Relaxed crystal structures

HfSi2N4 (R-3m), relaxed in r2SCAN:
{"group": "R-3m", "cell": {"a": 3.043, "c": 30.703}, "sites": [["Hf", "3a", 0, 0, 0], ["N", "6c", 0, 0, 0.3723], ["Si", "6c", 0, 0, 0.4288], ["N", "6c", 0, 0, 0.1104]]}

Sc5O3N3 (Cmcm), relaxed in r2SCAN:
{"group": "Cmcm", "cell": {"a": 3.089, "b": 10.369, "c": 15.499}, "sites": [["Sc", "8f", 0, 0.1003, 0.1327], ["Sc", "8f", 0, 0.364, 0.0452], ["Sc", "4c", 0, 0.8394, 0.25], ["N", "8f", 0, 0.7259, 0.0873], ["N", "4a", 0, 0, 0], ["O", "4c", 0, 0.2047, 0.25], ["O", "8f", 0, 0.4561, 0.1677]]}

YbHf7O6N6 (Pa-3), relaxed in r2SCAN:
{"group": "Pa-3", "cell": {"a": 10.086}, "sites": [["Yb", "4a", 0, 0, 0], ["Hf", "4b", 0.5, 0.5, 0.5], ["Hf", "24d", 0.2816, 0.0011, 0.243], ["O", "24d", 0.1442, 0.1347, 0.8916], ["N", "24d", 0.6505, 0.6267, 0.4061]]}

YbHf6O10N2 (P1), relaxed in r2SCAN:
{"group": "P1", "cell": {"a": 6.242, "b": 6.219, "c": 6.267, "alpha": 99.71, "beta": 99.34, "gamma": 99.75}, "sites": [["Yb", "1a", 0.1366, 0.3089, 0.6102], ["Hf", "1a", 0.0028, 0.0014, -0.0015], ["Hf", "1a", 0.6084, 0.1415, 0.3256], ["Hf", "1a", 0.3328, 0.606, 0.1448], ["Hf", "1a", 0.8494, 0.6872, 0.3811], ["Hf", "1a", 0.3961, 0.8521, 0.6705], ["Hf", "1a", 0.6965, 0.3858, 0.8695], ["O", "1a", 0.3205, 0.943, 0.0988], ["O", "1a", 0.0679, 0.3303, 0.965], ["O", "1a", 0.9198, 0.0691, 0.3093], ["O", "1a", 0.6826, 0.0471, 0.8944], ["O", "1a", 0.9, 0.684, 0.0512], ["O", "1a", 0.0661, 0.9045, 0.6824], ["O", "1a", 0.4366, 0.5919, 0.8265], ["O", "1a", 0.8075, 0.4365, 0.5743], ["O", "1a", 0.1726, 0.5951, 0.4087], ["O", "1a", 0.4437, 0.1786, 0.5908], ["N", "1a", 0.5739, 0.8151, 0.4206], ["N", "1a", 0.5776, 0.4114, 0.1678]]}

YbHf6O10N2 (P1), relaxed in r2SCANh:
{"group": "P1", "cell": {"a": 6.238, "b": 6.215, "c": 6.259, "alpha": 99.69, "beta": 99.3, "gamma": 99.77}, "sites": [["Yb", "1a", 0.1367, 0.3086, 0.6096], ["Hf", "1a", 0.0022, 0.0011, -0.0015], ["Hf", "1a", 0.6081, 0.1415, 0.3254], ["Hf", "1a", 0.3324, 0.6061, 0.1445], ["Hf", "1a", 0.8494, 0.6875, 0.3814], ["Hf", "1a", 0.3963, 0.8524, 0.6706], ["Hf", "1a", 0.6966, 0.3863, 0.8694], ["O", "1a", 0.32, 0.9431, 0.0991], ["O", "1a", 0.0676, 0.3301, 0.9668], ["O", "1a", 0.918, 0.0673, 0.3084], ["O", "1a", 0.6827, 0.0476, 0.8943], ["O", "1a", 0.9001, 0.6838, 0.0512], ["O", "1a", 0.0662, 0.9035, 0.6831], ["O", "1a", 0.4377, 0.5932, 0.8273], ["O", "1a", 0.8063, 0.4363, 0.5737], ["O", "1a", 0.1728, 0.5978, 0.4085], ["O", "1a", 0.4452, 0.178, 0.5914], ["N", "1a", 0.5736, 0.8151, 0.4199], ["N", "1a", 0.5775, 0.4115, 0.1677]]}

CeHf6O9N3 (P1), relaxed in r2SCAN:
{"group": "P1", "cell": {"a": 6.39, "b": 6.258, "c": 6.279, "alpha": 99.42, "beta": 98.9, "gamma": 100.07}, "sites": [["Ce", "1a", 0.1342, 0.3065, 0.6052], ["Hf", "1a", -0.0034, -0.0049, -0.0089], ["Hf", "1a", 0.6008, 0.1339, 0.311], ["Hf", "1a", 0.3392, 0.6062, 0.1437], ["Hf", "1a", 0.847, 0.6861, 0.3759], ["Hf", "1a", 0.4024, 0.8518, 0.6703], ["Hf", "1a", 0.6705, 0.4048, 0.864], ["O", "1a", 0.3132, 0.9483, 0.1094], ["O", "1a", 0.1073, 0.3173, 0.9868], ["O", "1a", 0.9065, 0.0539, 0.3008], ["O", "1a", 0.6853, 0.0626, 0.894], ["O", "1a", 0.9044, 0.6733, 0.0442], ["O", "1a", 0.0683, 0.9082, 0.6828], ["N", "1a", 0.4322, 0.5932, 0.8279], ["O", "1a", 0.8102, 0.4344, 0.5752], ["O", "1a", 0.1705, 0.6095, 0.4096], ["O", "1a", 0.4447, 0.1788, 0.5783], ["N", "1a", 0.5775, 0.8147, 0.4219], ["N", "1a", 0.5858, 0.418, 0.1771]]}

CeHf2ON3 (Pnma), relaxed in r2SCAN:
{"group": "Pnma", "cell": {"a": 9.796, "b": 3.244, "c": 11.515}, "sites": [["Ce", "4c", 0.7531, 0.25, 0.6536], ["Hf", "4c", 0.418, 0.25, 0.1155], ["Hf", "4c", 0.428, 0.25, 0.608], ["N", "4c", 0.2104, 0.25, 0.1646], ["O", "4c", 0.1149, 0.25, 0.4758], ["N", "4c", 0.5213, 0.25, 0.7861], ["N", "4c", 0.4161, 0.25, 0.4236]]}
